Relaxed structures: Fm-3m Au(111) on P63/mmc Os(10-11)

7 cells of Au(111) on 4 of Os(10-11), with [1-21] along [2-1-1-3]; the film is strained by +4.4% and +0.3% in the plane and −3.1% along its normal. The learned potential PET-MAD placed the film on the substrate, for up to three pairs of terminations. DFT then relaxed up to 6 Å on each side of the interface, with the rest of the substrate held and the rest of the film rigid, and the same atoms of each slab alone.

The interface (Au35Os48), relaxed in r2SCAN+rVV10:
83
Lattice="1.3642 4.9194 0 -9.5496 4.9194 0 0 0 35.84" pbc="T T F"
Os -8.184 4.757 6.912
Os -5.456 4.757 6.912
Os -2.728 4.757 6.912
Os 0.001 4.757 6.912
Os -4.089 2.53 7.2
Os -1.361 2.53 7.2
Os -8.182 7.45 7.2
Os -5.453 7.45 7.2
Os 0.001 0.935 8.889
Os -6.82 5.855 8.889
Os -4.092 5.855 8.889
Os -1.363 5.855 8.889
Os -5.454 3.592 9.2
Os -2.726 3.592 9.2
Os 0.003 3.592 9.2
Os -6.819 8.511 9.2
Os -1.365 2.094 10.969
Os -8.186 7.013 10.969
Os -5.457 7.013 10.969
Os -2.729 7.013 10.969
Os -6.82 4.738 11.323
Os -4.092 4.738 11.323
Os -1.363 4.738 11.323
Os -8.184 9.658 11.323
Os -5.455 3.221 13.04
Os -2.727 3.224 13.034
Os 0.008 3.225 13.03
Os -6.814 8.145 13.041
Os -1.36 0.95 13.376
Os -8.18 5.864 13.385
Os -5.458 5.86 13.39
Os -2.73 5.864 13.383
Os -4.087 4.376 15.14
Os -1.355 4.374 15.114
Os -8.18 9.295 15.136
Os -6.819 4.38 15.156
Os -2.727 2.104 15.471
Os 0.002 2.106 15.464
Os -6.826 7.025 15.489
Os -4.104 7.026 15.487
Os -2.704 5.449 17.125
Os 0.004 5.479 17.113
Os -8.193 5.47 17.159
Os -5.436 5.451 17.178
Os -4.113 3.196 17.472
Os -1.368 3.243 17.453
Os -8.183 8.149 17.463
Os -5.461 8.14 17.483
Au -0.068 1.979 19.482
Au -3.739 6.18 19.502
Au -6.703 6.553 19.451
Au -0.903 4.999 19.615
Au -5.54 4.027 19.731
Au -7.183 9.262 19.708
Au -2.791 2.948 19.816
Au -0.439 0.581 21.904
Au -4.921 7.042 21.882
Au -7.839 7.62 21.883
Au -1.109 3.393 21.962
Au -4.06 4.213 22.002
Au -7.007 4.912 21.965
Au -2.011 6.218 21.962
Au -1.665 1.798 24.227
Au -4.588 2.501 24.227
Au 0.479 3.906 24.227
Au -2.444 4.609 24.227
Au -5.368 5.312 24.227
Au -8.291 6.015 24.227
Au -6.147 8.123 24.227
Au 0.011 2.264 26.518
Au -2.913 2.967 26.518
Au -5.836 3.67 26.518
Au -0.769 5.075 26.518
Au -3.692 5.778 26.518
Au -6.616 6.481 26.518
Au -7.395 9.292 26.518
Au -0.461 0.618 28.857
Au -1.241 3.429 28.857
Au -4.164 4.131 28.857
Au -7.088 4.834 28.857
Au -2.02 6.24 28.857
Au -4.944 6.942 28.857
Au -7.867 7.645 28.857

The strained slab of Fm-3m Au(111) alone (Au35), relaxed in r2SCAN+rVV10:
35
Lattice="1.3642 4.9194 0 -9.5496 4.9194 0 0 0 22.4" pbc="T T F"
Au 0.086 2.29 6.619
Au -2.84 2.989 6.618
Au -5.761 3.693 6.619
Au -0.695 5.099 6.619
Au -3.619 5.801 6.617
Au -6.542 6.505 6.618
Au -7.32 9.317 6.618
Au -0.409 0.631 8.922
Au -1.189 3.441 8.923
Au -4.111 4.145 8.923
Au -7.034 4.848 8.923
Au -1.968 6.252 8.923
Au -4.891 6.956 8.923
Au -7.814 7.66 8.923
Au -1.667 1.794 11.199
Au -4.59 2.497 11.199
Au 0.477 3.903 11.199
Au -2.446 4.606 11.199
Au -5.37 5.308 11.199
Au -8.293 6.011 11.199
Au -6.149 8.119 11.199
Au 0.009 2.261 13.49
Au -2.915 2.963 13.49
Au -5.838 3.666 13.49
Au -0.771 5.072 13.49
Au -3.694 5.775 13.49
Au -6.618 6.477 13.49
Au -7.397 9.289 13.49
Au -0.463 0.614 15.829
Au -1.243 3.425 15.829
Au -4.166 4.128 15.829
Au -7.09 4.83 15.829
Au -2.022 6.236 15.829
Au -4.946 6.939 15.829
Au -7.869 7.642 15.829
